Relaxed structures from a DFT study of the reaction H* + H* → H2(g) (recombinative desorption) at an atom of a step's edge and the lower terrace's nearest (C-H and Si-H) on H-covered 4H-SiC(0001) with bilayer steps

They can include metastable forms and reference structures, such as a clean host or a free molecule. Learned potentials proposed many of the starting structures, and made any amorphous part.

A slab (C80H64Si80), relaxed in r2SCAN+rVV10 with the first 96 atoms held:
224
Lattice="12.2996 0 0 0 21.3035 0 0 0 20" pbc="T T F"
H 0 1.775 6
H 3.075 1.775 6
H 6.15 1.775 6
H 9.225 1.775 6
H 1.537 4.438 6
H 4.612 4.438 6
H 7.687 4.438 6
H 10.762 4.438 6
H 0 7.101 6
H 3.075 7.101 6
H 6.15 7.101 6
H 9.225 7.101 6
H 1.537 9.764 6
H 4.612 9.764 6
H 7.687 9.764 6
H 10.762 9.764 6
H 0 12.427 6
H 3.075 12.427 6
H 6.15 12.427 6
H 9.225 12.427 6
H 1.537 15.09 6
H 4.612 15.09 6
H 7.687 15.09 6
H 10.762 15.09 6
H 0 17.753 6
H 3.075 17.753 6
H 6.15 17.753 6
H 9.225 17.753 6
H 1.537 20.416 6
H 4.612 20.416 6
H 7.687 20.416 6
H 10.762 20.416 6
C 0 1.775 7.08
C 3.075 1.775 7.08
C 6.15 1.775 7.08
C 9.225 1.775 7.08
C 1.537 4.438 7.08
C 4.612 4.438 7.08
C 7.687 4.438 7.08
C 10.762 4.438 7.08
C 0 7.101 7.08
C 3.075 7.101 7.08
C 6.15 7.101 7.08
C 9.225 7.101 7.08
C 1.537 9.764 7.08
C 4.612 9.764 7.08
C 7.687 9.764 7.08
C 10.762 9.764 7.08
C 0 12.427 7.08
C 3.075 12.427 7.08
C 6.15 12.427 7.08
C 9.225 12.427 7.08
C 1.537 15.09 7.08
C 4.612 15.09 7.08
C 7.687 15.09 7.08
C 10.762 15.09 7.08
C 0 17.753 7.08
C 3.075 17.753 7.08
C 6.15 17.753 7.08
C 9.225 17.753 7.08
C 1.537 20.416 7.08
C 4.612 20.416 7.08
C 7.687 20.416 7.08
C 10.762 20.416 7.08
Si 0 0 7.707
Si 3.075 0 7.707
Si 6.15 0 7.707
Si 9.225 0 7.707
Si 1.537 2.663 7.707
Si 4.612 2.663 7.707
Si 7.687 2.663 7.707
Si 10.762 2.663 7.707
Si 0 5.326 7.707
Si 3.075 5.326 7.707
Si 6.15 5.326 7.707
Si 9.225 5.326 7.707
Si 1.537 7.989 7.707
Si 4.612 7.989 7.707
Si 7.687 7.989 7.707
Si 10.762 7.989 7.707
Si 0 10.652 7.707
Si 3.075 10.652 7.707
Si 6.15 10.652 7.707
Si 9.225 10.652 7.707
Si 1.537 13.315 7.707
Si 4.612 13.315 7.707
Si 7.687 13.315 7.707
Si 10.762 13.315 7.707
Si 0 15.978 7.707
Si 3.075 15.978 7.707
Si 6.15 15.978 7.707
Si 9.225 15.978 7.707
Si 1.537 18.641 7.707
Si 4.612 18.641 7.707
Si 7.687 18.641 7.707
Si 10.762 18.641 7.707
C 0 0.007 9.546
C 3.075 0.007 9.546
C 6.15 0.007 9.546
C 9.225 0.007 9.546
C 1.538 2.65 9.578
C 4.612 2.65 9.578
C 7.687 2.65 9.578
C 10.762 2.65 9.578
C 0 5.298 9.601
C 3.075 5.297 9.601
C 6.15 5.298 9.601
C 9.225 5.297 9.601
C 1.538 7.969 9.602
C 4.612 7.969 9.602
C 7.687 7.969 9.602
C 10.762 7.969 9.602
C 0 10.644 9.608
C 3.075 10.645 9.608
C 6.15 10.644 9.608
C 9.225 10.644 9.608
C 1.538 13.321 9.595
C 4.612 13.321 9.595
C 7.687 13.321 9.595
C 10.762 13.321 9.595
C 0 15.995 9.6
C 3.075 15.995 9.6
C 6.15 15.994 9.6
C 9.225 15.995 9.6
C 1.537 18.677 9.65
C 4.612 18.677 9.649
C 7.687 18.677 9.649
C 10.762 18.677 9.65
Si 0 1.757 10.172
Si 3.075 1.757 10.172
Si 6.15 1.757 10.172
Si 9.225 1.757 10.172
Si 1.537 4.401 10.23
Si 4.612 4.401 10.23
Si 7.687 4.401 10.23
Si 10.762 4.401 10.23
Si 0 7.067 10.234
Si 3.075 7.067 10.234
Si 6.15 7.067 10.234
Si 9.225 7.067 10.234
Si 1.537 9.745 10.244
Si 4.612 9.745 10.244
Si 7.687 9.745 10.244
Si 10.762 9.745 10.244
Si 0 12.428 10.206
Si 3.075 12.428 10.206
Si 6.15 12.428 10.206
Si 9.225 12.428 10.206
Si 1.538 15.101 10.214
Si 4.612 15.101 10.214
Si 7.687 15.101 10.214
Si 10.762 15.101 10.214
Si 0 17.772 10.245
Si 3.075 17.772 10.245
Si 6.15 17.772 10.244
Si 9.225 17.772 10.245
Si 1.538 20.497 10.257
Si 4.612 20.497 10.258
Si 7.687 20.497 10.258
Si 10.762 20.497 10.257
H 0 12.463 11.698
H 3.075 12.463 11.698
H 6.15 12.463 11.698
H 9.225 12.463 11.698
H 1.537 15.093 11.704
H 4.612 15.093 11.704
H 7.687 15.093 11.705
H 10.762 15.093 11.704
H 0 17.735 11.736
H 3.075 17.735 11.736
H 6.15 17.735 11.736
H 9.225 17.735 11.736
C 0 1.589 12.048
C 3.075 1.589 12.048
C 6.15 1.589 12.048
C 9.225 1.589 12.048
C 1.537 4.295 12.117
C 4.612 4.295 12.117
C 7.687 4.295 12.117
C 10.762 4.295 12.117
C 0 6.993 12.121
C 3.075 6.993 12.121
C 6.15 6.993 12.121
C 9.225 6.993 12.121
C 1.537 9.637 12.119
C 4.612 9.637 12.119
C 7.687 9.637 12.119
C 10.762 9.637 12.119
Si 1.538 0.521 12.347
Si 4.612 0.521 12.347
Si 7.687 0.52 12.347
Si 10.762 0.521 12.347
H 1.538 10.651 12.542
H 4.612 10.652 12.542
H 7.688 10.651 12.542
H 10.762 10.651 12.542
Si 0 3.365 12.719
Si 3.075 3.365 12.719
Si 6.15 3.365 12.719
Si 9.225 3.365 12.719
Si 1.537 6.087 12.734
Si 4.612 6.087 12.734
Si 7.687 6.087 12.734
Si 10.762 6.087 12.734
Si 0 8.771 12.75
Si 3.075 8.771 12.75
Si 6.15 8.771 12.75
Si 9.225 8.771 12.75
H 1.538 21.203 13.698
H 4.612 21.203 13.698
H 7.687 21.204 13.699
H 10.762 21.202 13.698
H 0 3.352 14.209
H 3.075 3.352 14.209
H 6.15 3.353 14.209
H 9.225 3.352 14.209
H 1.538 6.095 14.225
H 4.612 6.095 14.225
H 7.688 6.095 14.225
H 10.762 6.095 14.225
H 0 8.774 14.24
H 3.075 8.774 14.24
H 6.15 8.774 14.24
H 9.225 8.774 14.24
